Relaxed surfaces of Hf3P4 (I-43d)

Miller indices refer to the conventional cell with roughly a = 7.9 Å. A slab's termination, or an adsorbate's site, needn't be the most stable one. Unless it was free, the lattice is the bulk crystal's, which may come from another functional.

A (100) slab (18 Hf and 24 P atoms), relaxed in r2SCAN with the first 17 atoms held:
42
Lattice="7.8282 0 0 0 7.8282 0 0 0 26.3724" pbc="T T F"
P 1.348 5.263 11.044
P 6.48 6.48 11.044
Hf 3.914 5.871 11.414
P 3.305 0.609 11.784
P 4.523 3.305 11.784
Hf 5.871 0.979 12.393
Hf 1.957 2.936 12.393
P 0.609 0.609 13.001
P 7.22 3.305 13.001
Hf 0 5.871 13.371
P 2.566 5.263 13.741
P 5.263 6.48 13.741
Hf 2.936 0 14.35
Hf 4.893 3.914 14.35
P 5.263 1.348 14.958
P 2.566 2.566 14.958
Hf 0 1.957 15.328
P 7.288 4.438 7.737
P 0.54 7.304 7.737
Hf 0 1.957 7.968
Hf 1.885 5.198 8.61
Hf 5.943 6.545 8.61
P 4.406 4.422 8.937
P 3.422 7.32 8.937
Hf 3.914 1.957 9.691
P 6.397 1.272 9.794
P 1.431 2.642 9.794
Hf 1.076 0.029 10.341
Hf 6.752 3.885 10.341
P 7.305 4.545 15.631
P 0.523 7.197 15.631
Hf 2.044 4.932 16.416
Hf 5.784 6.81 16.416
Hf 3.914 1.957 17.033
P 4.563 4.468 17.009
P 3.265 7.275 17.009
P 6.385 1.373 17.717
P 1.443 2.541 17.717
Hf 0.779 0.017 17.996
Hf 7.049 3.897 17.996
P 1.039 5.485 18.979
P 6.789 6.257 18.979

A (100) slab (36 Hf and 48 P atoms), relaxed in r2SCAN with the first 30 atoms held:
84
Lattice="7.8282 0 0 0 15.6564 0 0 0 26.7423" pbc="T T F"
Hf 5.871 3.914 11.414
Hf 5.871 11.742 11.414
P 3.305 3.305 11.784
P 0.609 4.523 11.784
P 3.305 11.134 11.784
P 0.609 12.351 11.784
Hf 0.979 1.957 12.393
Hf 2.936 5.871 12.393
Hf 0.979 9.785 12.393
Hf 2.936 13.699 12.393
P 3.305 0.609 13.001
P 0.609 7.22 13.001
P 3.305 8.437 13.001
P 0.609 15.048 13.001
Hf 5.871 0 13.371
Hf 5.871 7.828 13.371
P 6.48 2.566 13.741
P 5.263 5.263 13.741
P 6.48 10.394 13.741
P 5.263 13.091 13.741
Hf 3.914 2.936 14.35
Hf 0 4.893 14.35
Hf 3.914 10.764 14.35
Hf 0 12.721 14.35
P 1.348 2.566 14.958
P 2.566 5.263 14.958
P 1.348 10.394 14.958
P 2.566 13.091 14.958
Hf 1.957 0 15.328
Hf 1.957 7.828 15.328
P 4.438 0.535 7.741
P 7.305 15.122 7.739
P 6.915 7.445 7.756
P 4.832 8.21 7.755
Hf 1.959 15.65 7.97
Hf 6.545 1.875 8.627
Hf 5.201 13.785 8.631
Hf 5.105 5.842 8.724
Hf 6.637 9.811 8.73
P 4.4 3.346 8.982
P 7.297 4.419 8.985
P 4.444 11.24 8.983
P 7.347 12.308 8.974
Hf 1.98 4.041 9.703
P 2.613 6.476 9.727
P 1.299 9.181 9.74
Hf 1.935 11.614 9.705
P 1.285 1.485 9.751
P 2.634 14.173 9.764
Hf 0.058 6.877 10.323
Hf 3.858 8.774 10.325
Hf 3.855 1.054 10.36
Hf 0.06 14.6 10.357
P 6.45 1.338 11.053
P 5.345 6.492 11.093
P 6.395 9.163 11.1
P 5.298 14.321 11.061
P 4.528 0.565 15.661
P 7.216 7.257 15.675
P 4.561 8.343 15.663
P 7.187 15.141 15.65
Hf 6.895 9.832 16.347
Hf 4.848 13.653 16.348
Hf 6.807 2.055 16.467
Hf 4.942 5.774 16.468
Hf 1.959 3.92 17.039
P 4.439 11.08 16.96
Hf 1.957 11.742 17.032
P 7.3 12.404 16.956
P 4.47 3.248 17.061
P 7.273 4.58 17.069
P 1.372 1.44 17.753
P 2.546 6.389 17.762
P 1.398 9.315 17.769
P 2.52 14.167 17.775
Hf 3.886 0.7 18.044
Hf 3.898 8.625 18.017
Hf 0.02 14.859 18.006
Hf 0.032 7.129 18.056
Hf 5.87 11.741 18.792
P 6.318 9.147 18.908
P 5.428 14.342 18.899
P 6.219 0.841 19.129
P 5.53 6.995 19.145

A (211) slab (24 Hf and 32 P atoms), relaxed in r2SCAN with the first 22 atoms held:
56
Lattice="6.7794 0 0 0 11.0707 0 0 0 27.6762" pbc="T T F"
Hf 0.565 0.692 11.592
Hf 3.955 4.843 11.592
P 1.908 6.396 12.294
P 5.298 10.21 12.294
Hf 6.214 7.611 12.391
Hf 2.825 8.995 12.391
Hf 3.955 1.384 12.791
Hf 0.565 4.152 12.791
P 1.908 0 13.785
P 5.298 5.535 13.785
P 6.428 1.907 13.892
P 3.038 3.628 13.892
P 1.054 8.303 14.389
P 4.444 8.303 14.389
Hf 2.825 6.227 14.788
Hf 6.214 10.379 14.788
P 4.168 0.861 15.49
P 0.779 4.675 15.49
Hf 1.695 2.076 15.587
Hf 5.085 3.46 15.587
Hf 6.214 6.919 15.987
Hf 2.825 9.687 15.987
P 1.4 1.498 7.621
P 4.79 4.038 7.621
P 0.033 8.194 7.95
P 3.423 8.412 7.95
Hf 5.074 6.519 8.549
Hf 1.685 10.087 8.549
P 6.436 0.841 8.929
P 3.047 4.694 8.929
Hf 3.763 2.258 9.265
Hf 0.373 3.277 9.265
Hf 1.838 6.997 9.674
Hf 5.228 9.609 9.674
P 6.487 5.556 10.494
P 3.097 11.05 10.494
P 4.178 7.448 10.788
P 0.789 9.158 10.788
P 2.091 2.785 11.176
P 5.481 2.751 11.176
P 4.14 5.578 16.854
P 0.751 11.028 16.854
P 1.925 7.476 17.064
P 5.314 9.13 17.064
P 3.197 2.722 17.849
P 6.586 2.813 17.849
Hf 5.053 0.534 18.006
Hf 1.663 5.001 18.006
Hf 3.956 7.556 18.679
Hf 0.566 9.05 18.679
Hf 1.471 1.052 18.915
Hf 4.86 4.483 18.915
P 6.42 6.534 19.013
P 3.031 10.072 19.013
P 3.01 5.675 20.129
P 6.4 10.931 20.129

A (310) slab (30 Hf and 40 P atoms), relaxed in r2SCAN with the first 22 atoms held:
70
Lattice="7.8282 0 0 -3.9141 12.3774 0 0 0 27.1435" pbc="T T F"
P 3.305 2.86 11.364
P 0.609 6.959 11.447
P -2.566 9.049 11.364
Hf 5.871 2.166 11.523
Hf 3.914 11.449 11.523
P -1.348 11.608 12.217
Hf 2.936 8.045 12.451
P -1.348 4.483 12.685
Hf 1.957 1.547 13.379
Hf 3.914 4.642 13.379
P 7.22 0.853 13.538
P 5.263 7.042 13.538
P 0.609 9.132 13.455
Hf 0.979 11.759 13.689
P 1.348 4.098 13.84
P 3.305 10.287 13.84
P 4.523 2.008 13.923
Hf 0 6.498 13.998
Hf -1.957 9.593 13.998
P 2.566 6.657 14.693
Hf -0.979 3.094 14.926
P -1.348 11.91 15.16
P 2.298 2.423 7.692
Hf -0.98 5.651 8.036
P 4.432 6.634 8.173
P 1.318 4.483 8.381
P -0.533 10.753 8.467
P 5.184 1.707 8.618
Hf -0.029 2.241 8.736
Hf 1.831 11.624 8.848
P -3.408 11.849 8.832
P -0.441 7.832 8.894
Hf -2.669 9.237 8.879
Hf 3.845 4.013 9.099
Hf 2.011 6.896 9.255
Hf 2.836 0.638 9.762
P 6.332 4.153 9.86
P 2.612 9.353 10.011
Hf 0.076 9.564 10.848
P 0.632 1.723 11.046
Hf -1.964 6.513 11.002
P 3.34 5.778 11.108
Hf 0.997 4.362 11.242
P 1.276 12.045 11.167
P 4.488 4.166 15.875
Hf 1.903 8.959 15.872
Hf 3.938 12.068 15.909
P 1.394 2.066 16.002
Hf 4.868 6.784 16.116
P -0.631 8.296 16.083
P -0.58 5.341 16.241
P 1.286 11.475 16.198
P 4.534 9.434 16.327
Hf 1.964 4.658 16.532
Hf 3.982 1.57 16.56
P 6.523 1.76 17.304
P 2.58 6.946 17.592
Hf -1.093 10.512 17.593
Hf 5.847 4.161 18.047
Hf 0.065 7.048 18.246
Hf 1.281 1.995 18.509
P 3.388 3.408 18.531
Hf 1.824 11.872 18.525
Hf 3.875 8.891 18.641
P -3.397 11.666 18.571
P 1.273 9.423 18.725
P 3.392 0.405 18.89
P 5.257 6.694 18.851
P 0.436 4.455 18.989
P -1.595 8.532 19.65

A (611) slab (54 Hf and 72 P atoms), relaxed in r2SCAN with the first 42 atoms held:
126
Lattice="11.0707 0 0 0 17.0611 0 0 0 25.8367" pbc="T T F"
Hf 6.919 8.306 11.31
Hf 4.152 16.837 11.31
P 4.675 6.874 11.352
P 6.396 15.405 11.352
P 5.535 2.045 11.465
Hf 6.227 4.714 11.468
P 5.535 10.576 11.465
Hf 4.843 13.245 11.468
P 8.303 3.063 11.705
P 2.768 11.594 11.705
Hf 2.076 6.061 11.786
Hf 8.995 14.592 11.786
P 1.907 1.038 11.987
P 9.164 9.568 11.987
P 0.861 3.731 12.622
Hf 9.687 5.163 12.58
P 10.21 12.262 12.622
Hf 1.384 13.694 12.58
Hf 10.379 1.571 12.738
P 0 7.433 12.734
Hf 0.692 10.102 12.738
P 0 15.963 12.734
P 2.768 8.451 12.975
P 8.303 16.982 12.975
Hf 3.46 2.918 13.056
Hf 7.611 11.449 13.056
P 7.442 6.425 13.257
P 3.628 14.956 13.257
Hf 6.919 2.02 13.849
Hf 4.152 10.551 13.849
P 4.675 0.589 13.892
P 6.396 9.119 13.892
P 5.535 4.29 14.004
Hf 4.843 6.959 14.008
P 5.535 12.821 14.004
Hf 6.227 15.49 14.008
P 2.768 5.308 14.244
P 8.303 13.839 14.244
Hf 8.995 8.306 14.326
Hf 2.076 16.837 14.326
P 9.164 3.282 14.527
P 1.907 11.813 14.527
P 10.709 3.223 7.403
P 0.362 11.754 7.403
P 10.337 7.533 7.458
P 0.734 16.063 7.458
Hf 9.81 0.916 7.878
P 2.939 4.02 7.853
Hf 0.748 5.402 7.95
Hf 1.261 9.446 7.878
P 8.132 12.551 7.853
Hf 10.323 13.932 7.95
P 7.442 1.889 8.096
P 3.629 10.419 8.096
Hf 7.808 7.083 8.249
Hf 3.263 15.614 8.249
P 6.488 4.689 8.639
P 4.583 13.22 8.639
P 5.595 8.266 8.803
P 5.475 16.796 8.803
Hf 4.891 2.432 8.932
Hf 6.18 10.962 8.932
Hf 4.251 5.927 9.025
Hf 6.82 14.458 9.025
P 2.759 0.862 9.158
P 8.312 9.393 9.158
Hf 8.886 3.817 9.299
P 2.021 7.312 9.32
Hf 2.184 12.347 9.299
P 9.05 15.843 9.32
Hf 1.453 2.912 10.052
Hf 9.618 11.443 10.052
P 10.248 1.559 10.183
Hf 10.407 7.888 10.163
P 0.822 10.09 10.183
Hf 0.664 16.419 10.163
P 11.02 5.131 10.258
P 0.05 13.661 10.258
Hf 7.544 0.618 10.4
Hf 3.527 9.149 10.4
P 8.346 6.218 10.496
P 2.724 14.749 10.496
P 3.664 4.117 10.777
P 7.407 12.648 10.777
Hf 1.421 7.419 14.992
Hf 9.65 15.949 14.992
P 10.27 5.94 15.109
P 0.801 14.47 15.109
P 11.017 1.11 15.218
Hf 0.736 3.765 15.225
P 0.054 9.641 15.218
Hf 10.335 12.296 15.225
P 7.464 0.206 15.738
P 2.799 2.186 15.679
Hf 7.651 5.218 15.743
P 3.607 8.736 15.738
P 8.271 10.717 15.679
Hf 3.419 13.748 15.743
Hf 4.275 4.289 16.241
Hf 6.796 12.819 16.241
Hf 4.835 0.589 16.484
P 6.464 2.796 16.527
Hf 6.236 9.119 16.484
P 4.607 11.327 16.527
Hf 8.981 2.092 16.779
Hf 2.089 10.623 16.779
P 5.553 6.479 16.859
P 8.424 7.547 16.894
P 5.518 15.009 16.859
P 2.647 16.078 16.894
P 1.998 5.424 16.961
P 9.073 13.955 16.961
Hf 1.2 1.094 17.401
Hf 9.87 9.625 17.401
Hf 10.672 6.069 17.539
Hf 0.398 14.6 17.539
Hf 3.237 7.339 17.689
Hf 7.834 15.869 17.689
P 3.482 2.299 17.931
P 10.98 3.477 17.857
P 7.588 10.83 17.931
P 0.091 12.008 17.857
P 8.923 4.255 18.217
P 0.97 8.411 18.208
P 2.148 12.786 18.217
P 10.1 16.941 18.208

A (321) slab (30 Hf and 40 P atoms), relaxed in r2SCAN with the first 31 atoms held:
70
Lattice="6.7794 0 0 -2.2598 16.9108 0 0 0 26.7621" pbc="T T F"
Hf 0.565 12.532 11.225
P 4.168 5.288 11.359
P 3.038 13.744 11.359
Hf 3.955 2.567 11.748
P 0.779 6.979 11.684
P 3.038 8.872 11.94
Hf 1.695 15.854 12.271
P 1.908 3.959 12.73
Hf 0.565 1.661 12.794
P -0.351 14.307 12.986
Hf -0.565 5.134 13.056
Hf 0.565 9.361 13.056
P -1.206 11.475 13.056
P 2.184 11.475 13.056
Hf 2.825 6.493 13.317
P 5.298 7.704 13.451
P 4.168 16.16 13.451
P 3.038 0.939 13.777
Hf 3.955 13.438 13.84
P 5.298 2.832 14.032
Hf 3.955 9.814 14.363
P 1.908 14.83 14.823
Hf 0.565 12.532 14.886
Hf 2.825 3.322 15.148
P 1.054 5.436 15.148
P 4.444 5.436 15.148
P 1.908 8.268 15.078
Hf -0.565 16.005 15.148
Hf 5.085 0.453 15.409
P 0.779 1.665 15.543
P -0.351 10.12 15.543
P 5.522 2.447 7.64
P 4.103 16.055 8.46
P -0.011 6.516 8.829
P 3.378 6.844 8.872
Hf 3.084 13.674 8.921
Hf 5.008 4.638 8.98
Hf 4.12 0.522 9.058
P 2.88 2.9 9.13
Hf 0.432 1.6 9.229
P 2.162 11.191 9.155
P -1.387 12.963 9.581
Hf 1.618 8.482 9.719
P 0.887 14.99 9.732
Hf 1.82 5.054 10.209
P -0.449 9.96 10.565
Hf 5.186 7.652 10.743
Hf -1.612 15.39 10.843
P -0.336 3.511 10.859
P 2.215 0.611 10.968
Hf 3.939 11.243 11.023
P 5.592 0.616 11.083
P 3.074 11.779 15.832
Hf -0.586 7.588 15.957
P -1.513 13.655 15.985
Hf 6.168 3.722 16.267
Hf 2.468 6.524 16.93
Hf 1.746 9.852 17.134
P 4.288 2.294 17.2
P 4.124 8.76 17.173
Hf 2.789 14.072 17.215
P 4.403 16.342 17.349
Hf 5.115 11.416 17.439
P 1.053 16.151 17.429
Hf 1.968 1.473 17.703
P 1.621 4.002 17.781
P 0.762 12.375 17.847
P 0.716 7.787 18.227
Hf -0.839 14.513 18.174
P 4.16 12.988 19.169

A (411) slab (36 Hf and 48 P atoms), relaxed in r2SCAN with the first 34 atoms held:
84
Lattice="11.0707 0 0 -5.5354 11.7423 0 0 0 26.5827" pbc="T T F"
P 2.768 4.204 11.128
P 9.164 2.16 11.19
P 6.396 8.031 11.19
Hf 4.152 9.459 11.303
Hf -2.076 7.176 11.533
P 5.535 11.699 11.702
Hf 0.692 2.609 11.995
P 2.768 0.943 12.051
P -0.861 4.769 12.113
P 1.907 10.64 12.113
Hf 1.384 6.197 12.225
Hf 7.611 3.914 12.456
P 0 8.437 12.625
Hf -0.692 11.09 12.917
P 6.396 1.508 13.035
P 3.628 7.379 13.035
P -2.768 9.423 12.974
Hf 4.152 2.936 13.148
Hf 8.995 0.652 13.379
P 5.535 5.175 13.547
Hf 6.227 7.828 13.84
P -2.768 6.161 13.896
P 1.907 4.117 13.958
P 4.675 9.988 13.958
Hf -4.152 11.416 14.07
Hf 2.076 9.133 14.301
P 0 1.913 14.47
P 8.303 2.9 14.819
Hf -0.692 4.566 14.762
P 3.628 0.855 14.88
P 0.861 6.726 14.88
Hf -1.384 8.154 14.993
Hf 3.46 5.871 15.224
P 0 10.394 15.392
P 3.889 3.275 7.61
P 4.88 6.271 8.063
P 8.177 2.355 8.299
Hf 3.763 8.583 8.339
P 1.44 0.759 8.355
Hf 6.149 3.956 8.566
P 5.749 9.885 8.836
Hf 2.551 5.162 8.851
Hf 6.964 7.619 8.864
P 2.502 10.651 9.085
P 0.858 2.719 9.225
Hf 10.12 0.572 9.292
P -1.852 8.638 9.257
P 0.16 6.354 9.603
Hf 3.353 1.991 9.732
Hf -1.332 4.091 9.654
P 7.561 5.446 10.169
Hf 0.564 9.045 10.169
P -0.846 11.351 10.164
P 2.753 7.43 10.257
Hf 6.931 0.905 10.478
Hf -3.374 10.527 10.555
P 5.528 3.147 10.827
Hf 4.877 5.881 11.078
Hf 6.35 1.296 15.697
P 4.705 3.43 15.726
P -3.563 9.282 15.839
Hf 6.989 4.904 15.914
P 2.866 11.388 16.014
P 5.568 7.096 16.192
Hf 2.128 2.657 16.293
Hf 9.766 1.852 16.653
P -1.886 6.06 16.687
Hf 5.04 9.763 16.653
P 0.856 0.263 16.859
P 2.678 8.275 16.868
Hf -2.138 11.175 16.991
P 0.049 3.923 17.297
Hf 0.563 6.471 17.333
Hf 0.994 10.112 17.543
P 7.587 2.866 17.618
P 2.781 4.912 17.687
Hf -3.535 7.651 17.929
Hf 5.143 3.274 18.148
P -1 8.689 18.123
P 5.457 0.653 18.217
Hf 4.333 6.9 18.342
P 3.397 1.378 18.677
P 6.383 5.458 18.733
P 5.621 8.976 19.05

A (111) slab (30 Hf and 40 P atoms), relaxed in r2SCAN with the first 28 atoms held:
70
Lattice="11.0707 0 0 5.5354 9.5875 0 0 0 27.7045" pbc="T T F"
Hf 8.995 0.399 11.806
Hf 1.384 1.598 11.806
Hf 6.227 7.59 11.806
P 12.978 4.297 12.02
P 8.303 5.788 12.02
P 11.931 9.091 12.02
P 5.535 3.196 12.295
Hf 10.379 4.394 12.936
Hf 13.146 6.791 12.936
Hf 9.687 7.99 12.936
P 3.628 1.101 13.15
P 8.303 2.592 13.15
P 4.675 5.895 13.15
P 0 0 13.425
Hf 6.227 1.198 14.066
Hf 3.46 3.595 14.066
Hf 6.919 4.794 14.066
P 11.931 2.699 14.279
P 7.442 7.493 14.279
P 13.838 8.983 14.279
P 11.071 6.392 14.555
Hf 2.076 0.399 15.196
Hf 9.687 1.598 15.196
Hf 4.843 7.59 15.196
P 9.164 4.297 15.409
P 13.838 5.788 15.409
P 10.21 9.091 15.409
P 5.535 3.196 15.685
P 8.312 0.062 7.765
P 1.433 2.358 7.765
P 6.861 7.167 7.765
Hf 2.173 0.028 8.627
Hf 9.96 1.868 8.627
P 9.382 4.361 8.55
P 13.673 5.944 8.55
Hf 4.473 7.691 8.627
P 10.157 8.869 8.55
P 7.494 1.158 9.616
P 2.791 2.518 9.616
Hf 11.952 4.344 9.58
P 6.321 5.911 9.616
Hf 8.856 6.653 9.58
Hf 12.404 8.179 9.58
P 0 0 10.068
Hf 4.69 1.033 10.717
Hf 7.832 3.545 10.717
Hf 4.085 5.01 10.717
P 10.28 2.716 11
P 14.65 7.545 11
P 8.283 8.915 11
P 11.071 6.392 11.089
Hf 11.576 4.46 16.34
Hf 9.145 6.92 16.34
Hf 12.492 7.795 16.34
P 0 0 16.68
P 7.309 0.871 16.872
P 2.635 2.822 16.872
P 6.662 5.894 16.872
Hf 4.701 1.404 17.375
Hf 7.505 3.369 17.375
Hf 4.401 4.815 17.375
P 10.09 2.775 17.901
P 11.071 6.392 17.944
P 14.693 7.351 17.901
P 8.429 9.049 17.901
Hf 9.288 0.334 18.422
Hf 1.18 1.377 18.422
Hf 6.138 7.877 18.422
P 5.535 3.196 19.026
P 0 0 20.199
